Relaxed surfaces of AgScO2 (R-3m)

Miller indices refer to the conventional cell with roughly a = 3.2 Å, c = 16.0 Å. A slab's termination, or an adsorbate's site, needn't be the most stable one. Unless it was free, the lattice is the bulk crystal's, which may come from another functional.

A (10-17) slab (14 Ag, 28 O and 14 Sc atoms), relaxed in r2SCAN with the first 22 atoms held:
56
Lattice="6.3603 0 0 -1.5901 8.6042 0 0 0 27.7197" pbc="T T F"
O 1.59 2.229 11.849
O 4.77 2.229 11.849
Sc 0 0.84 12.028
Sc 3.18 0.84 12.028
O 0 8.056 12.207
O 3.18 8.056 12.207
Ag 1.59 6.171 12.944
Ag 4.77 6.171 12.944
O 0 4.286 13.681
O 3.18 4.286 13.681
Sc 1.59 2.897 13.86
Sc 4.77 2.897 13.86
O 0 1.509 14.039
O 3.18 1.509 14.039
Ag 0 8.228 14.776
Ag 3.18 8.228 14.776
O 1.59 6.343 15.512
O 4.77 6.343 15.512
Sc 0 4.954 15.691
Sc 3.18 4.954 15.691
O 1.59 3.566 15.87
O 4.77 3.566 15.87
Ag 4.778 8.461 7.459
O -0.045 6.824 8.056
O 3.225 6.83 8.053
O 0.028 4.128 8.154
O 3.149 4.136 8.177
Sc 1.594 5.475 8.196
Sc 4.765 5.367 8.296
Ag 0.013 2.237 9.012
Ag 3.167 2.223 9.039
O 0 0.295 9.953
O 3.18 0.272 9.973
Sc 0.017 7.5 10.043
Sc 3.163 7.504 10.041
O 1.591 6.089 10.156
O 4.769 6.086 10.223
Ag 1.599 4.102 10.927
Ag 4.763 4.111 10.982
Ag 1.598 1.683 16.738
Ag 4.761 1.692 16.793
O 0.001 8.313 17.496
O 3.179 8.309 17.564
O 3.181 5.523 17.747
Sc 1.607 6.894 17.678
Sc 4.753 6.899 17.677
O 0 5.499 17.767
Ag -0.013 3.557 18.708
Ag 3.194 3.571 18.681
Sc 1.596 0.428 19.423
Sc 4.766 0.319 19.524
O 3.212 1.658 19.542
O -0.028 1.666 19.566
O 1.545 7.569 19.666
O 4.815 7.574 19.663
Ag -0.008 5.938 20.261

A (10-17) slab (7 Ag, 14 O and 7 Sc atoms), relaxed in r2SCAN with the first 10 atoms held:
28
Lattice="3.1801 0 0 -1.5901 8.6042 0 0 0 26.983" pbc="T T F"
Sc 1.59 5.331 11.292
O 0 3.942 11.471
Ag 1.59 2.057 12.207
O 0 0.172 12.944
Sc 0 7.388 13.123
O 1.59 5.999 13.302
Ag 0 4.114 14.039
O 1.59 2.229 14.776
Sc 0 0.84 14.955
O 0 8.056 15.134
O 0 2.269 7.583
Sc 1.59 1.054 7.948
O 1.59 8.219 8.145
Ag 0 6.513 8.54
O 1.59 4.756 9.228
Sc 0 3.34 9.331
O 1.59 1.98 9.749
Ag 0 0.03 10.52
O 0 6.72 11.141
Ag 1.59 6.406 16.015
O 0 4.393 16.641
Sc 1.59 2.923 16.725
O 0 1.62 16.918
Sc 0 4.964 18.547
O 1.59 6.313 18.654
O 1.59 3.569 18.834
Ag 0 8.055 18.814
Ag 0 1.69 19.237
